Relaxed structures: In0.5Ga0.5As0.4375P0.5625/InP on InP(001)

Each layer is strained to the substrate's lattice, and an alloy is one quasirandom cell.

Bulk In0.5Ga0.5As0.4375P0.5625, strained in its (001) plane (7 As, 8 Ga, 8 In and 9 P atoms), relaxed in r2SCAN+rVV10:
32
Lattice="8.3226 0 0 0 8.3226 0 0 0 11.2104" pbc="T T T"
In 0.04 0.035 0.574
Ga 0.097 4.117 0.592
Ga 4.121 0.039 0.66
Ga 4.08 4.124 0.687
As 6.27 4.154 1.882
As 6.157 0.006 2.005
P 2.066 4.048 2.002
As 2.166 0.116 2.125
In 6.212 2.127 3.527
Ga 2.101 2.177 3.49
In 2.074 6.159 3.458
In 6.251 6.198 3.501
P 0.121 2.102 4.812
P 4.033 2.211 4.926
P 0.015 6.23 4.933
As 4.147 6.123 5.052
In 0.089 0.041 6.31
In 4.075 0.082 6.376
In 0.035 4.124 6.356
Ga 4.113 4.079 6.417
P 6.149 4.039 7.692
As 6.267 0.111 7.805
P 2.164 4.147 7.807
P 2.056 0.002 7.92
Ga 2.058 2.112 9.116
Ga 6.267 2.167 9.14
Ga 2.071 6.199 9.12
In 6.249 6.155 9.143
P 0.015 2.201 10.384
As 4.149 2.095 10.481
P 0.123 6.118 10.484
As 4.043 6.232 10.589

A superlattice of the two layers (11 As, 12 Ga, 36 In and 37 P atoms), relaxed in r2SCAN:
96
Lattice="8.3226 0 0 0 8.3226 0 0 0 34.4764" pbc="T T T"
Ga 4.138 0.019 0.632
Ga 0.067 4.124 0.624
Ga 4.104 4.137 0.642
In 0.026 0.02 0.655
As 6.249 4.15 1.906
As 6.131 0.009 2.04
P 2.084 4.065 1.974
As 2.197 0.101 2.123
In 6.202 2.129 3.548
Ga 2.12 2.182 3.466
In 2.089 6.154 3.462
In 6.236 6.195 3.517
P 0.134 2.102 4.796
P 4.026 2.212 4.939
P 0.019 6.229 4.924
As 4.143 6.121 5.074
In 0.093 0.041 6.304
In 0.04 4.123 6.348
In 4.071 0.083 6.386
Ga 4.11 4.077 6.427
P 6.151 4.04 7.687
As 6.269 0.113 7.805
P 2.163 4.147 7.809
P 2.052 0.001 7.927
Ga 2.055 2.115 9.116
Ga 6.264 2.172 9.136
Ga 2.069 6.195 9.126
In 6.245 6.152 9.143
P 0.013 2.211 10.374
As 4.145 2.097 10.484
P 0.12 6.106 10.478
As 4.038 6.227 10.599
In 0.037 0.036 11.742
Ga 0.097 4.113 11.811
Ga 4.117 0.04 11.875
Ga 4.071 4.119 11.916
As 6.271 4.152 13.1
As 6.177 0.009 13.182
P 2.055 4.04 13.245
As 2.136 0.119 13.31
Ga 2.079 2.143 14.722
In 6.24 2.11 14.724
In 2.045 6.184 14.662
In 6.281 6.216 14.69
P 0.104 2.096 16.086
P 4.055 2.116 16.091
P 0.01 6.238 16.176
As 4.155 6.22 16.184
In 0.031 0.03 17.599
In 4.13 0.07 17.624
In 0.021 4.142 17.62
In 4.141 4.1 17.683
P 2.074 0.017 19.119
P 6.249 0.036 19.056
P 6.258 4.137 19.093
P 2.064 4.154 19.138
In 6.243 6.256 20.524
In 2.068 2.08 20.606
In 6.254 2.076 20.585
In 2.081 6.251 20.578
P 4.167 2.081 22.048
P 4.175 6.247 22.027
P 8.309 6.247 22.029
P 8.317 2.08 22.07
In 4.166 4.168 23.511
In 8.319 4.174 23.517
In 4.165 8.32 23.512
In 8.319 8.314 23.519
P 2.082 4.165 24.985
P 6.241 4.164 24.99
P 2.081 8.32 24.98
P 6.242 8.321 24.985
In 2.078 2.077 26.456
In 6.245 2.078 26.454
In 2.079 6.247 26.457
In 6.245 6.246 26.455
P 4.165 2.067 27.922
P 8.32 2.075 27.935
P 8.321 6.246 27.93
P 4.165 6.255 27.917
In 4.168 4.165 29.361
In 8.319 4.164 29.398
In 4.173 8.317 29.412
In 8.313 8.318 29.415
P 2.101 4.165 30.831
P 6.224 4.174 30.853
P 2.083 8.315 30.872
P 6.242 8.307 30.913
In 2.105 2.096 32.303
In 6.221 2.106 32.331
In 2.101 6.222 32.326
In 6.224 6.211 32.387
P 0.014 2.174 33.746
P 4.151 2.082 33.83
P 0.031 6.135 33.807
P 4.131 6.235 33.875
